Relaxed point defects in RhSnCuS4 (P4122)

Each is one defect in a periodic cell, named by the atoms that it adds and removes. Nearby atoms may have rearranged, and its site needn't be the most stable one. Unless it was free, the lattice is the bulk crystal's, which may come from another functional.

One interstitial Sn atom (Cu8Rh8S32Sn9, charge +4), loosely relaxed in r2SCAN+rVV10:
57
Lattice="7.1464 7.1464 0 -7.1464 7.1464 0 0 0 10.1094" pbc="T T T"
Rh -0.018 1.757 0.047
Sn -3.632 8.818 0.032
S 1.672 3.438 0.082
Rh -0.026 8.847 0.057
Sn 3.48 8.936 0.102
S -1.694 10.482 0.072
S 1.601 10.599 0.052
S -1.691 7.168 0.192
S 5.458 7.284 0.19
Cu 1.719 5.393 1.311
Cu -5.389 5.427 1.447
S -0.072 1.635 2.428
S -0.087 8.762 2.431
S -3.439 5.432 2.534
S 3.689 5.42 2.517
Sn -1.701 3.54 2.576
Rh -1.768 7.114 2.561
Rh 5.374 7.119 2.58
S -3.507 8.737 2.593
S 3.677 8.798 2.625
S -0.077 5.463 2.721
Sn -1.813 10.595 2.708
S -0.137 12.582 2.734
Cu 1.714 1.722 3.828
Cu 1.71 8.831 3.803
S 5.449 7.037 4.931
S -1.678 7.068 4.948
S 1.662 10.814 4.975
S -1.697 3.681 5.128
S 1.64 3.668 5.063
Sn -3.571 5.415 5.087
Rh -0.025 5.383 5.097
Sn 3.497 5.392 5.073
Rh -0.023 12.51 5.057
S -5.493 7.061 5.213
S 1.627 7.064 5.244
S -1.713 10.818 5.195
Cu 5.405 8.866 6.309
Cu -1.751 8.85 6.403
S 0.09 12.671 7.41
S 0.048 5.467 7.463
Sn 1.803 10.596 7.464
Sn 1.701 3.562 7.623
S 3.438 5.486 7.645
Rh -5.396 7.139 7.583
Rh 1.725 7.126 7.619
S 3.477 8.739 7.613
S -3.707 8.815 7.59
S -3.725 5.433 7.651
S 0.037 1.647 7.751
S 0.048 8.797 7.781
Cu 5.265 6.798 7.866
Cu -1.75 5.395 8.858
Sn -0.319 12.418 9.862
S -5.528 7.192 9.983
S 1.661 7.183 9.996
S -1.702 3.438 10.103

One interstitial Sn atom (Cu8Rh8S32Sn9, charge +2), loosely relaxed in r2SCAN+rVV10:
57
Lattice="7.1464 7.1464 0 -7.1464 7.1464 0 0 0 10.1094" pbc="T T T"
S 1.577 3.431 0.005
Sn -3.556 8.792 0.028
Rh -0.013 8.949 0.017
Sn 3.587 9.027 0.033
S 1.654 10.647 0.05
Sn 3.435 5.332 0.197
S -1.642 7.223 0.17
S 5.468 7.225 0.166
Cu 0.775 5.387 0.741
Cu -5.387 5.443 1.283
S -0.058 1.71 2.381
S -0.04 8.818 2.404
S -3.463 5.508 2.516
Sn -1.761 3.586 2.592
Rh -1.769 7.183 2.562
Rh 5.439 7.174 2.572
S 3.698 8.822 2.58
S -3.449 8.898 2.578
S -0.148 5.525 2.716
S 3.776 5.514 2.663
Sn -1.638 10.715 2.653
S -0.028 12.666 2.693
Cu 1.733 1.776 3.78
Cu 1.763 8.898 3.8
S -1.66 7.131 4.938
S 5.536 7.122 4.934
S 1.697 3.751 4.994
S 1.713 10.866 5.019
S -1.662 3.732 5.134
Sn -3.551 5.458 5.083
Rh 0.018 5.452 5.076
Sn 3.622 5.459 5.142
Rh 0.055 12.598 5.063
S -5.436 7.135 5.209
S 1.69 7.112 5.22
S -1.628 10.886 5.174
Cu -1.736 1.769 6.333
Cu -1.722 8.915 6.363
S 0.106 5.519 7.424
S 0.177 12.663 7.397
Sn 1.675 3.529 7.496
S -3.648 5.509 7.646
S 3.465 5.499 7.616
Rh -5.357 7.182 7.592
Rh 1.754 7.193 7.59
S 3.484 8.837 7.587
S -3.67 8.874 7.582
Sn 1.785 10.737 7.572
S 0.046 1.647 7.73
S 0.073 8.86 7.745
Cu -1.662 5.438 8.845
Cu -1.504 12.612 8.771
S 1.604 7.285 9.943
S -5.497 7.22 9.969
Rh -0.021 1.749 10.104
S -1.651 3.498 10.09
S -1.677 10.66 10.095

One interstitial Sn atom (Cu8Rh8S32Sn9, charge +3, atomic moments summing to 0.8 μB), loosely relaxed in r2SCAN+rVV10:
57
Lattice="7.1464 7.1464 0 -7.1464 7.1464 0 0 0 10.1094" pbc="T T T"
Rh -0.027 1.77 0.045
S -1.7 3.454 -0.001
Sn -3.633 8.79 0.046
S 1.678 3.433 0.085
Rh -0.028 8.839 0.054
Sn 3.477 8.945 0.099
S -1.74 10.447 0.053
S 1.619 10.597 0.062
S -1.682 7.155 0.197
S 5.418 7.319 0.163
Cu 1.718 5.39 1.303
Cu -5.36 5.434 1.455
S -0.074 1.64 2.424
S -0.083 8.77 2.429
S -3.427 5.436 2.549
S 3.683 5.43 2.509
Sn -1.704 3.545 2.583
Rh -1.754 7.11 2.573
Rh 5.365 7.131 2.566
S -3.506 8.735 2.612
S 3.672 8.812 2.631
S -0.068 5.459 2.726
Sn -1.816 10.599 2.681
S -0.132 12.585 2.697
Cu 1.707 1.716 3.833
Cu 1.709 8.837 3.811
S 5.453 7.043 4.914
S -1.669 7.062 4.955
S 1.657 10.819 4.985
Rh -0.024 12.519 5.045
S -1.686 3.676 5.137
S 1.649 3.661 5.064
Sn -3.565 5.407 5.099
Rh -0.01 5.381 5.104
Sn 3.504 5.392 5.068
S -5.491 7.056 5.216
S 1.632 7.069 5.245
S -1.708 10.818 5.177
Cu 5.41 8.857 6.311
Cu -1.754 8.849 6.394
S 0.065 12.667 7.389
S 0.059 5.459 7.467
Sn 1.785 10.608 7.483
Sn 1.719 3.552 7.627
S 3.432 5.489 7.639
Rh -5.401 7.128 7.584
Rh 1.723 7.127 7.621
S -3.705 8.803 7.59
S 3.472 8.753 7.603
S -3.719 5.433 7.66
S 0.045 1.648 7.754
S 0.039 8.795 7.781
Cu 5.262 6.792 7.86
Cu -1.739 5.392 8.859
Sn -0.348 12.416 9.886
S -5.52 7.197 9.997
S 1.664 7.184 10.001

One interstitial Sn atom (Cu8Rh8S32Sn9, charge +1, atomic moments summing to 0.7 μB), loosely relaxed in r2SCAN+rVV10:
57
Lattice="7.1464 7.1464 0 -7.1464 7.1464 0 0 0 10.1094" pbc="T T T"
S 1.58 3.431 0.015
Sn -3.557 8.816 0.02
Rh -0.012 8.954 0.022
Sn 3.587 9.001 0.028
S 1.656 10.643 0.056
Sn 3.429 5.339 0.197
S -1.647 7.235 0.169
S 5.475 7.195 0.167
Cu 0.724 5.382 0.722
Cu -5.387 5.442 1.276
S -0.064 1.704 2.382
S -0.048 8.832 2.407
S -3.46 5.509 2.51
Sn -1.765 3.58 2.587
Rh -1.774 7.195 2.56
Rh 5.438 7.164 2.581
S 3.69 8.816 2.592
S -3.471 8.897 2.577
S -0.158 5.527 2.713
S 3.752 5.512 2.668
Sn -1.657 10.723 2.66
S -0.022 12.666 2.696
Cu 1.713 1.776 3.787
Cu 1.737 8.918 3.808
S -1.66 7.133 4.935
S 5.558 7.143 4.943
S 1.679 3.738 4.99
S 1.723 10.87 5.026
S -1.659 3.734 5.128
Sn -3.547 5.461 5.083
Rh 0.015 5.453 5.074
Rh 0.065 12.596 5.064
Sn 3.632 5.464 5.154
S -5.432 7.138 5.209
S 1.684 7.131 5.207
S -1.604 10.869 5.182
Cu -1.711 1.785 6.324
Cu -1.701 8.907 6.356
S 0.102 5.524 7.423
S 0.186 12.661 7.397
Sn 1.693 3.535 7.492
S 3.473 5.502 7.638
Rh -5.35 7.182 7.592
Rh 1.752 7.198 7.577
S 3.494 8.841 7.566
S -3.652 8.866 7.571
Sn 1.79 10.731 7.582
S 0.057 1.654 7.734
S -3.645 5.503 7.652
S 0.078 8.865 7.745
Cu -1.505 12.582 8.756
Cu -1.661 5.439 8.862
S 1.601 7.263 9.934
S -5.491 7.22 9.967
Rh -0.021 1.744 10.105
S -1.649 3.494 10.09
S -1.683 10.661 10.097

S in place of one Rh atom (Cu8Rh7S33Sn8, charge +1), loosely relaxed in r2SCAN+rVV10:
56
Lattice="7.1464 7.1464 0 -7.1464 7.1464 0 0 0 10.1094" pbc="T T T"
Sn -3.578 8.928 0.015
S 1.662 10.61 0.029
S 1.722 3.545 0.091
S -1.672 7.238 0.15
S 5.483 7.155 0.163
Cu 1.789 5.498 1.287
Cu 1.725 12.528 1.278
S -0.018 1.619 2.447
S -0.041 8.807 2.382
Sn -1.681 3.588 2.473
S -3.447 5.468 2.461
S 3.712 5.477 2.501
Rh -1.735 7.145 2.523
Rh 5.424 7.137 2.531
S 3.739 8.835 2.539
Sn -1.72 10.699 2.544
S -3.449 8.809 2.57
S -0.042 5.495 2.675
S -0.063 12.604 2.689
Cu -5.375 8.872 3.843
Cu 1.771 8.865 3.776
S -1.67 7.075 4.9
S 5.484 7.06 4.894
S 1.664 3.688 5.046
Sn -3.566 5.396 5.028
S 1.68 10.824 5.005
S -1.661 3.687 5.06
Rh 0.001 5.406 5.053
Sn 3.569 5.397 5.078
S -1.677 10.824 5.102
Rh 0.002 12.531 5.054
S -5.482 7.061 5.213
S 1.672 7.076 5.206
Cu -1.77 8.865 6.33
Cu 5.378 8.874 6.262
S 0.046 5.495 7.431
S 0.066 12.604 7.418
S 3.452 8.809 7.536
Sn 1.683 3.587 7.633
S -3.708 5.476 7.605
S 3.449 5.468 7.645
Rh -5.421 7.136 7.576
Rh 1.738 7.145 7.584
S -3.738 8.835 7.567
Sn 1.723 10.699 7.562
S 0.021 1.617 7.66
S 0.045 8.807 7.723
Cu -1.786 5.5 8.818
Cu -1.724 12.527 8.829
S -5.48 7.155 9.943
S -1.718 3.546 10.014
S 1.675 7.239 9.957
S 0.002 1.631 10.107
Rh 0 8.904 10.107
Sn 3.582 8.929 10.09
S -1.661 10.61 10.078

S in place of one Rh atom (Cu8Rh7S33Sn8, charge -1), loosely relaxed in r2SCAN+rVV10:
56
Lattice="7.1464 7.1464 0 -7.1464 7.1464 0 0 0 10.1094" pbc="T T T"
S -0.089 1.596 0.033
Sn -3.644 8.823 0.028
S 1.631 10.591 0.036
S 1.698 3.496 0.119
S -1.632 7.265 0.145
S 5.495 7.203 0.151
Cu 1.792 5.479 1.262
Cu 1.755 12.444 1.358
S -0.07 1.656 2.392
Sn -1.7 3.608 2.428
S -0.045 8.819 2.38
S -3.448 5.491 2.548
S 3.699 5.482 2.51
Rh 5.398 7.148 2.537
Rh -1.732 7.16 2.531
S 3.711 8.84 2.55
Sn -1.739 10.713 2.503
S -3.457 8.828 2.588
S -0.038 5.504 2.67
S -0.075 12.615 2.68
Cu 1.718 1.77 3.794
Cu 1.76 8.865 3.786
S -1.657 7.1 4.909
S 5.471 7.071 4.901
S -1.665 3.686 5.046
Sn -3.577 5.422 5.019
S 1.67 10.823 5.007
Rh -0.007 12.54 5.047
S 1.651 3.685 5.065
Rh 0.002 5.407 5.056
Sn 3.567 5.38 5.096
S -1.672 10.826 5.082
S -5.506 7.097 5.167
S 1.678 7.069 5.206
Cu -1.707 1.747 6.281
Cu -1.745 8.893 6.334
S 0.062 5.489 7.431
S 0.084 12.603 7.423
S -3.673 5.478 7.509
Rh -5.367 7.107 7.548
S -3.722 8.841 7.547
S 3.468 8.813 7.52
Rh 1.752 7.142 7.583
Sn 1.746 10.708 7.574
S 0.033 1.571 7.742
Sn 1.658 3.542 7.692
S 3.452 5.451 7.656
S 0.062 8.81 7.726
Cu -1.763 5.585 8.747
Cu -1.708 12.517 8.846
S -4.985 6.809 9.871
S 1.693 7.242 9.959
S -2.108 3.818 10.097
Rh 0.007 8.903 10.106
Sn 3.597 8.965 10.088
S -1.7 10.578 10.063

S in place of one Rh atom (Cu8Rh7S33Sn8, charge -3), relaxed in r2SCAN+rVV10:
56
Lattice="7.1464 7.1464 0 -7.1464 7.1464 0 0 0 10.1094" pbc="T T T"
S 0.011 1.209 0.013
Sn 3.635 8.977 0.014
S 1.655 10.618 0.017
S 1.669 3.542 0.112
S -1.673 7.248 0.142
S 5.555 7.084 0.245
Cu 1.745 5.504 1.258
Cu 1.71 12.514 1.283
Sn -1.633 3.551 2.425
S -0.049 8.824 2.389
S -3.46 5.452 2.454
S 3.679 5.459 2.49
Rh -1.744 7.158 2.512
Sn -1.747 10.719 2.53
Rh 5.378 7.13 2.611
S -3.441 8.836 2.581
S 3.695 8.828 2.596
S -0.045 5.502 2.673
S -0.07 12.611 2.702
S -0.139 1.683 2.935
Cu 1.764 8.871 3.792
Cu -5.287 8.934 3.885
S 5.419 7.047 4.944
S -1.672 7.11 4.901
Sn -3.561 5.402 5.01
S 1.673 10.82 5.003
S -1.723 3.746 5.06
S 1.716 3.747 5.051
Rh -0.004 5.421 5.052
Sn 3.561 5.396 5.1
S -1.669 10.826 5.098
Rh 0.004 12.536 5.052
S -5.418 7.053 5.159
S 1.671 7.102 5.207
Cu 5.288 8.926 6.214
Cu -1.76 8.884 6.315
S 0.128 1.675 7.193
S 0.048 5.503 7.431
S 0.073 12.609 7.401
Rh -5.379 7.125 7.495
S -3.699 8.83 7.502
S 3.447 8.833 7.53
S -3.675 5.461 7.62
Rh 1.747 7.16 7.595
Sn 1.752 10.718 7.569
Sn 1.626 3.546 7.685
S 3.459 5.45 7.654
S 0.053 8.825 7.714
Cu -1.707 12.523 8.814
Cu -1.737 5.507 8.85
S -5.555 7.08 9.857
S -1.671 3.544 9.997
S 1.687 7.245 9.965
Rh 0.01 8.899 10.105
Sn -3.624 8.98 10.088
S -1.641 10.622 10.084

S in place of one Rh atom (Cu8Rh7S33Sn8, charge -2, atomic moments summing to 0.8 μB), loosely relaxed in r2SCAN+rVV10:
56
Lattice="7.1464 7.1464 0 -7.1464 7.1464 0 0 0 10.1094" pbc="T T T"
S 0.009 1.263 0.01
Sn 3.626 8.971 -0.001
S 1.659 10.615 0.027
S 1.695 3.529 0.071
S -1.685 7.249 0.14
S 5.539 7.11 0.236
Cu 1.775 5.483 1.244
Cu 1.714 12.525 1.288
S -3.448 5.449 2.445
S -0.048 8.819 2.384
Sn -1.625 3.555 2.46
S 3.687 5.457 2.488
Rh -1.742 7.156 2.508
Sn -1.741 10.714 2.538
Rh 5.384 7.134 2.599
S -3.448 8.818 2.558
S 3.704 8.836 2.554
S -0.034 5.506 2.667
S -0.074 12.613 2.7
S -0.139 1.68 2.942
Cu 1.764 8.874 3.78
Cu -5.28 8.922 3.89
S 5.422 7.043 4.937
S -1.67 7.109 4.898
S 1.717 3.748 5.036
Sn -3.558 5.403 5.011
S 1.675 10.82 5.001
S -1.721 3.75 5.071
Rh -0.003 5.425 5.052
Sn 3.559 5.398 5.095
S -1.67 10.822 5.102
Rh 0.004 12.537 5.054
S -5.42 7.048 5.167
S 1.671 7.102 5.21
Cu 5.288 8.92 6.206
Cu -1.763 8.88 6.329
S 0.132 1.673 7.183
S 0.04 5.508 7.439
S 0.075 12.611 7.408
Rh -5.382 7.128 7.506
S 3.456 8.819 7.544
Sn 1.62 3.55 7.647
S -3.681 5.458 7.619
Rh 1.745 7.163 7.599
S -3.706 8.835 7.55
Sn 1.747 10.714 7.565
S 3.443 5.447 7.66
S 0.05 8.823 7.721
Cu -1.718 12.527 8.813
Cu -1.769 5.484 8.863
S -5.533 7.11 9.868
S -1.69 3.53 10.036
S 1.692 7.247 9.967
Rh 0.005 8.904 10.107
Sn -3.617 8.974 10.102
S -1.651 10.616 10.076

S in place of one Sn atom (Cu8Rh8S33Sn7, charge +2), loosely relaxed in r2SCAN+rVV10:
56
Lattice="7.1464 7.1464 0 -7.1464 7.1464 0 0 0 10.1094" pbc="T T T"
Rh 0.086 1.744 0.023
S 1.633 10.598 0.029
S 1.797 3.369 0.098
S 5.516 7.214 0.147
S -1.765 7.27 0.121
Cu -5.402 5.445 1.252
Cu 1.732 5.391 1.263
S -0.048 1.659 2.403
S -3.494 8.782 2.412
S -0.108 8.822 2.35
Sn -1.732 3.558 2.525
S -3.462 5.448 2.476
S 3.695 5.492 2.475
Rh -1.797 7.16 2.461
Rh 5.41 7.155 2.525
Sn -1.762 10.728 2.5
S 3.686 8.818 2.553
S -0.087 5.485 2.665
S -0.077 12.63 2.655
Cu -5.372 8.867 3.765
Cu 1.711 8.888 3.754
S -1.685 7.078 4.873
S 5.492 7.089 4.906
S 1.699 3.69 5.021
S 1.665 10.837 5.006
Rh 0.002 12.554 5.046
S -1.666 3.693 5.087
Sn -3.574 5.391 5.051
Rh 0.001 5.408 5.053
Sn 3.572 5.445 5.051
S -1.699 10.84 5.074
S -5.46 7.077 5.227
S 1.655 7.091 5.191
Cu -1.711 1.743 6.338
Cu -1.777 8.866 6.34
S 0.075 5.482 7.443
S 0.089 12.631 7.434
S 3.459 8.816 7.542
Sn 1.766 3.585 7.594
S -3.684 5.452 7.624
S 3.46 5.49 7.627
Rh 1.739 7.148 7.573
Rh -5.351 7.164 7.638
Sn 1.735 10.706 7.569
S 0.108 1.68 7.745
S -3.651 8.784 7.681
S 0.053 8.805 7.692
Cu -1.744 5.441 8.849
Cu -1.722 12.529 8.842
S 1.633 7.21 9.952
S -5.379 7.27 9.978
S -1.791 10.513 9.999
S -1.632 3.451 10.067
S -3.572 8.891 10.107
Rh -0.083 8.889 10.073
Sn 3.573 8.88 10.102

S in place of one Sn atom (Cu8Rh8S33Sn7, charge +1, atomic moments summing to 0.8 μB), loosely relaxed in r2SCAN+rVV10:
56
Lattice="7.1464 7.1464 0 -7.1464 7.1464 0 0 0 10.1094" pbc="T T T"
Rh 0.066 1.747 0.019
S 1.645 10.598 0.036
S 1.755 3.401 0.095
S 5.511 7.212 0.147
S -1.767 7.27 0.117
Cu -5.401 5.443 1.253
Cu 1.725 5.397 1.262
S -0.047 1.658 2.4
S -3.498 8.785 2.43
S -0.101 8.822 2.352
Sn -1.724 3.561 2.521
S -3.458 5.451 2.478
S 3.683 5.493 2.477
Rh 5.409 7.149 2.526
Rh -1.787 7.158 2.471
Sn -1.773 10.725 2.473
S 3.691 8.821 2.557
S -0.083 5.487 2.67
S -0.077 12.623 2.655
Cu -5.377 8.866 3.776
Cu 1.711 8.887 3.757
S -1.681 7.073 4.872
S 5.488 7.09 4.907
S 1.699 3.685 5.04
Sn -3.573 5.394 5.049
Sn 3.574 5.432 5.05
S 1.666 10.836 5.01
Rh -0.003 12.55 5.043
S -1.665 3.691 5.086
Rh 0.006 5.403 5.055
S -1.697 10.831 5.057
S -5.464 7.074 5.223
S 1.66 7.089 5.191
Cu -1.708 1.743 6.339
Cu -1.773 8.863 6.323
S 0.079 5.477 7.444
S 0.083 12.631 7.429
S 3.458 8.821 7.537
Sn 1.776 3.58 7.625
S -3.687 5.45 7.62
S 3.467 5.494 7.624
Rh 1.74 7.15 7.573
Rh -5.359 7.156 7.624
Sn 1.726 10.707 7.575
S 0.105 1.677 7.744
S -3.649 8.784 7.666
S 0.048 8.804 7.696
Cu -1.744 5.442 8.847
Cu -1.722 12.541 8.842
S 1.637 7.21 9.953
S -5.378 7.269 9.979
S -1.753 10.546 10.004
S -1.643 3.451 10.061
S -3.573 8.875 10.105
Rh -0.063 8.894 10.078
Sn 3.574 8.875 10.102

Cu in place of one S atom (Cu9Rh8S31Sn8, charge +1), loosely relaxed in r2SCAN+rVV10:
56
Lattice="7.1464 7.1464 0 -7.1464 7.1464 0 0 0 10.1094" pbc="T T T"
S 1.643 3.468 0.032
Rh -0.059 8.88 0.013
S -1.701 7.233 0.138
S 5.46 7.212 0.127
S 1.638 10.583 0.092
Cu -5.405 5.44 1.269
Cu 1.788 5.424 1.269
S -0.062 1.657 2.359
Sn -1.686 3.601 2.498
S 3.744 5.409 2.465
S -3.43 5.502 2.468
Rh 5.399 7.117 2.504
Rh -1.756 7.189 2.475
Cu 0.262 8.675 2.513
S -3.484 8.834 2.532
S 3.726 8.816 2.538
Sn -1.625 10.565 2.466
S -0.046 5.555 2.657
S -0.055 12.604 2.663
Cu 1.71 1.768 3.783
Cu 2.178 8.906 4.115
S -1.657 7.133 4.869
S 5.463 7.065 4.879
S 1.64 3.705 5.01
Rh -0.026 5.419 5.041
Sn 3.577 5.364 5.009
Sn -3.566 5.468 5.047
S 1.682 10.873 5.029
Rh -0.012 12.554 5.033
S -1.69 3.706 5.068
S -1.639 10.815 5.063
S -5.504 7.101 5.182
S 1.662 7.055 5.217
Cu -1.729 8.91 6.327
Cu 5.378 8.871 6.303
S 0.026 5.486 7.428
S 0.033 12.636 7.42
S -3.721 8.831 7.513
S 3.415 8.831 7.526
Sn 1.691 3.579 7.575
S -3.717 5.493 7.616
S 3.43 5.466 7.598
Rh 1.713 7.146 7.584
Rh -5.434 7.154 7.558
Sn 1.705 10.749 7.623
S 0.027 1.668 7.709
S 0.049 8.803 7.758
Cu -1.774 5.431 8.846
Cu 5.369 5.428 8.821
S -5.514 7.211 9.938
S -1.695 3.461 10.047
S 1.633 7.231 9.984
S -1.728 10.604 10.035
Rh -0.027 1.747 10.09
Sn -3.628 8.889 10.076
Sn 3.561 8.879 10.071

Cu in place of one S atom (Cu9Rh8S31Sn8, charge +3), loosely relaxed in r2SCAN+rVV10:
56
Lattice="7.1464 7.1464 0 -7.1464 7.1464 0 0 0 10.1094" pbc="T T T"
Rh -0.025 1.739 0.002
S 1.656 3.42 0.028
S 5.463 7.208 0.144
S 1.651 10.569 0.099
S -1.679 7.226 0.154
Cu 1.819 5.307 1.25
Cu -5.367 5.436 1.263
Cu 0.939 7.596 2.127
S -0.063 1.646 2.375
Sn -1.734 3.551 2.53
S -3.414 5.509 2.479
S 3.698 5.456 2.498
Rh 5.399 7.112 2.521
Rh -1.765 7.174 2.5
S -3.455 8.818 2.549
S 3.676 8.781 2.528
Sn -1.787 10.725 2.455
S -0.035 5.552 2.693
S -0.044 12.595 2.679
Cu 1.741 1.748 3.779
Cu 2.096 8.872 4.07
S -1.641 7.112 4.867
S 5.471 7.059 4.891
S 1.657 3.699 5.015
S -1.611 10.799 5.04
S 1.686 10.855 5.028
Rh -0.008 12.541 5.036
S -1.687 3.694 5.077
Sn -3.566 5.447 5.089
Rh -0.014 5.41 5.056
Sn 3.597 5.363 5.094
S 1.654 7.041 5.235
S -5.494 7.088 5.202
Cu -1.762 8.865 6.341
Cu 5.378 8.866 6.317
S 0.03 5.485 7.436
S 0.033 12.633 7.424
S -3.73 8.831 7.517
S 3.41 8.838 7.518
Sn 1.672 3.567 7.574
S -3.711 5.497 7.641
S 3.411 5.465 7.635
Rh -5.436 7.154 7.578
Rh 1.693 7.165 7.581
Sn 1.715 10.765 7.619
S 0.019 1.657 7.727
S 0.038 8.799 7.75
Cu 5.373 5.421 8.844
Cu -1.753 5.422 8.851
S -5.523 7.202 9.954
S 1.671 7.209 10.007
Sn 3.599 8.897 10.04
S -1.69 10.583 10.029
S -1.668 3.469 10.072
Sn -3.613 8.855 10.072
Rh -0.045 8.884 10.102

Cu in place of one S atom (Cu9Rh8S31Sn8, charge -1), relaxed in r2SCAN+rVV10:
56
Lattice="7.1464 7.1464 0 -7.1464 7.1464 0 0 0 10.1094" pbc="T T T"
S 1.675 10.618 0.036
S -1.708 10.658 0.037
S 1.626 3.506 0.063
S 5.465 7.21 0.123
Sn -3.592 8.964 0.08
S -1.69 7.295 0.204
Cu 1.777 5.503 1.338
Cu 1.695 12.573 1.286
Cu 0.659 7.847 2.197
S -0.088 1.639 2.367
S 3.74 5.35 2.416
Sn -1.747 3.582 2.516
S -3.507 5.446 2.48
Rh 5.374 7.057 2.491
S 3.711 8.765 2.532
Sn -1.02 9.975 2.502
Rh -1.825 7.239 2.598
S -3.494 8.935 2.602
S -0.078 5.591 2.71
S -0.087 12.491 2.663
Cu 1.675 1.733 3.783
Cu 2.041 8.874 4.001
Sn 3.566 5.285 4.877
S 5.448 7.013 4.868
S -1.705 7.109 4.933
S 1.603 3.667 5.034
Sn -3.597 5.446 5.038
S -1.624 10.76 5.019
S 1.691 10.834 5.021
Rh -0.021 12.516 5.033
S -1.7 3.694 5.089
Rh -0.034 5.414 5.075
S 1.675 7.032 5.191
S -5.52 7.085 5.2
Cu 5.416 8.839 6.279
Cu -1.769 8.912 6.335
S 0.036 12.63 7.43
S 0.043 5.489 7.454
S 3.445 8.825 7.509
Sn 1.728 3.596 7.606
S -3.707 5.481 7.625
S 3.455 5.462 7.552
Rh 1.732 7.149 7.571
Rh -5.422 7.156 7.587
S -3.717 8.835 7.581
Sn 1.695 10.728 7.589
S 0.045 1.677 7.718
S 0.054 8.818 7.666
Cu 5.364 5.415 8.83
Cu -1.762 5.492 8.867
S -1.683 3.488 10.047
S -5.486 7.239 9.969
S 1.656 7.265 9.991
Rh -0.022 1.756 10.1
Sn 3.59 8.9 10.054
Rh -0.002 8.962 10.106

Cu in place of one S atom (Cu9Rh8S31Sn8, charge -3, atomic moments summing to 1.6 μB), loosely relaxed in r2SCAN+rVV10:
56
Lattice="7.1464 7.1464 0 -7.1464 7.1464 0 0 0 10.1094" pbc="T T T"
S 1.613 3.503 0.049
Rh -0.034 8.97 0
S 1.652 10.63 0.033
S 5.457 7.205 0.115
Sn -3.567 9.015 0.141
S -1.698 10.678 0.072
S -1.699 7.303 0.209
Cu 1.781 5.429 1.316
Cu 1.657 12.59 1.285
Cu 0.785 7.64 2.103
S -0.086 1.64 2.372
S 3.743 5.346 2.399
Sn -1.777 3.577 2.526
S -3.561 5.422 2.486
Rh 5.372 7.081 2.488
S 3.667 8.781 2.543
Rh -1.809 7.235 2.594
S -3.456 8.948 2.631
Sn -0.683 9.787 2.613
S -0.089 5.555 2.715
S -0.114 12.512 2.663
Cu -5.433 8.84 3.743
Cu 1.842 8.937 3.887
Sn 3.564 5.298 4.845
S 5.442 7.04 4.875
S -1.699 7.125 4.94
S 1.605 3.655 5.016
Sn -3.595 5.467 5.034
S -1.651 10.785 5.011
S 1.69 10.858 5.038
Rh -0.017 12.531 5.038
S -1.718 3.705 5.126
Rh -0.034 5.419 5.077
S -5.519 7.097 5.215
S 1.68 7.066 5.156
Cu 5.393 8.858 6.304
Cu -1.796 8.962 6.332
S 0.033 12.639 7.438
S 0.057 5.49 7.451
S 3.459 5.458 7.54
Rh 1.74 7.148 7.547
S 3.428 8.831 7.522
Sn 1.749 3.598 7.584
S -3.708 5.492 7.636
Rh -5.416 7.173 7.605
S -3.708 8.848 7.609
S 0.045 8.831 7.638
Sn 1.676 10.732 7.599
S 0.044 1.689 7.718
Cu 5.36 5.368 8.822
Cu -1.752 5.511 8.862
S -1.701 3.498 10.035
S 1.644 7.247 10
S -5.475 7.261 9.987
Rh -0.03 1.76 10.1
Sn 3.567 8.9 10.078

Cu in place of one S atom (Cu9Rh8S31Sn8, charge +2, atomic moments summing to 0.8 μB), loosely relaxed in r2SCAN+rVV10:
56
Lattice="7.1464 7.1464 0 -7.1464 7.1464 0 0 0 10.1094" pbc="T T T"
S 1.645 3.446 0.039
Rh -0.061 8.891 0.02
S 5.461 7.204 0.136
S 1.645 10.578 0.091
S -1.695 7.233 0.15
Cu -5.374 5.432 1.265
Cu 1.843 5.356 1.276
Cu 0.872 7.665 2.155
S -0.072 1.649 2.37
Sn -1.736 3.562 2.527
S 3.77 5.38 2.48
S -3.415 5.509 2.482
Rh 5.4 7.098 2.513
Rh -1.758 7.194 2.49
S -3.477 8.825 2.542
S 3.674 8.772 2.545
Sn -1.631 10.57 2.459
S -0.029 5.553 2.685
S -0.035 12.592 2.671
Cu 1.717 1.757 3.78
Cu 2.056 8.879 4.064
S -1.65 7.121 4.876
S 5.467 7.053 4.887
S 1.647 3.696 5.019
Sn 3.595 5.346 5.043
S 1.692 10.865 5.035
Rh -0.008 12.541 5.034
S -1.689 3.696 5.082
Rh -0.018 5.41 5.055
Sn -3.564 5.46 5.076
S -1.61 10.79 5.057
S 1.659 7.039 5.232
S -5.501 7.094 5.195
Cu -1.742 8.878 6.344
Cu 5.378 8.862 6.315
S 0.032 5.483 7.438
S 0.032 12.63 7.423
S -3.728 8.826 7.521
S 3.417 8.829 7.533
Sn 1.683 3.569 7.582
S -3.717 5.491 7.634
S 3.42 5.459 7.614
Rh -5.437 7.151 7.572
Rh 1.707 7.152 7.589
Sn 1.708 10.75 7.62
S 0.023 1.661 7.724
S 0.044 8.799 7.761
Cu -1.768 5.431 8.844
Cu 5.369 5.423 8.828
S -5.518 7.207 9.95
S 1.658 7.231 10.019
S -1.719 10.596 10.028
Rh -0.028 1.742 10.107
S -1.676 3.471 10.067
Sn -3.623 8.875 10.078
Sn 3.591 8.9 10.06
